Relaxed structures: W2Mo9

Films of W2Mo9 were cut with (001) or (100) faces. Each has the bulk's composition, and bare surfaces. Indices refer to the conventional cell of the ordered crystal (C2/m). On the cubic axes of the simpler crystal in which Mo and W aren't told apart, (001) is of the type {310} and (100) is of the type {320}. The in-plane lattice was held at the bulk's, and all atoms relaxed.

W2Mo9 (C2/m), relaxed in PBEsol (Quantum ESPRESSO):
{"group": "C2/m", "cell": {"a": 9.895, "b": 3.136, "c": 11.284, "beta": 105.27}, "sites": [["Mo", "2a", 0, 0, 0], ["Mo", "4i", 0.0457, 0.5, 0.8187], ["Mo", "4i", 0.1364, 0.5, 0.4542], ["Mo", "4i", 0.1815, 0, 0.2723], ["Mo", "4i", 0.227, 0.5, 0.0906], ["W", "4i", 0.0911, 0, 0.6367]]}

The (001) surface of W2Mo9 (C2/m), 10.9 Å film, relaxed in r2SCAN (VASP):
11
Lattice="3.1626 0 0 -1.5813 4.9876 0 0 0 22.9019" pbc="T T F"
Mo 1.581 2.905 6.65
W 0 1.062 7.49
Mo 0 3.994 8.419
Mo 1.581 1.986 9.481
Mo 1.581 4.97 10.45
Mo 0 2.996 11.451
Mo 1.581 1.022 12.452
Mo 1.581 4.006 13.421
Mo 0 1.998 14.483
W 0 4.93 15.411
Mo 1.581 3.087 16.252

The (001) surface of W2Mo9 (C2/m), 10.9 Å film, relaxed in PBEsol (Quantum ESPRESSO):
11
Lattice="3.1364 0 0 -1.5682 4.9475 0 0 0 22.9019" pbc="T T F"
Mo 1.568 2.899 6.695
W 0 1.044 7.513
Mo 0 3.968 8.45
Mo 1.568 1.972 9.497
Mo 1.568 4.93 10.459
Mo 0 2.972 11.451
Mo 1.568 1.014 12.442
Mo 1.568 3.972 13.405
Mo 0 1.975 14.452
W 0 4.9 15.389
Mo 1.568 3.045 16.207

The (100) surface of W2Mo9 (C2/m), 9.6 Å film, relaxed in r2SCAN (VASP):
22
Lattice="11.3777 0 0 0 3.1626 0 0 0 22.1175" pbc="T T F"
Mo 1.955 0 6.649
Mo 3.908 1.581 6.985
Mo 6.129 0 7.422
W 8.262 1.581 7.852
Mo 10.471 0 8.194
Mo 1.293 1.581 8.601
Mo 3.528 0 9.145
W 5.689 1.581 9.534
Mo 7.887 0 9.977
Mo 10.07 1.581 10.343
Mo 0.885 0 10.815
Mo 3.056 1.581 11.302
Mo 5.249 0 11.774
Mo 7.432 1.581 12.141
W 9.63 0 12.583
Mo 0.413 1.581 12.972
Mo 2.648 0 13.516
Mo 4.848 1.581 13.923
W 7.057 0 14.266
Mo 9.19 1.581 14.696
Mo 0.034 0 15.132
Mo 1.986 1.581 15.469

The (100) surface of W2Mo9 (C2/m), 9.6 Å film, relaxed in PBEsol (Quantum ESPRESSO):
22
Lattice="11.284 0 0 0 3.1364 0 0 0 22.1175" pbc="T T F"
Mo 1.921 0 6.696
Mo 3.883 1.568 7.017
Mo 6.066 0 7.449
W 8.204 1.568 7.869
Mo 10.389 0 8.211
Mo 1.283 1.568 8.631
Mo 3.495 0 9.16
W 5.644 1.568 9.55
Mo 7.826 0 9.985
Mo 9.989 1.568 10.349
Mo 0.878 0 10.816
Mo 3.031 1.568 11.302
Mo 5.204 0 11.768
Mo 7.367 1.568 12.132
W 9.549 0 12.568
Mo 0.414 1.568 12.958
Mo 2.626 0 13.487
Mo 4.804 1.568 13.906
W 6.989 0 14.248
Mo 9.127 1.568 14.668
Mo 0.026 0 15.1
Mo 1.988 1.568 15.421
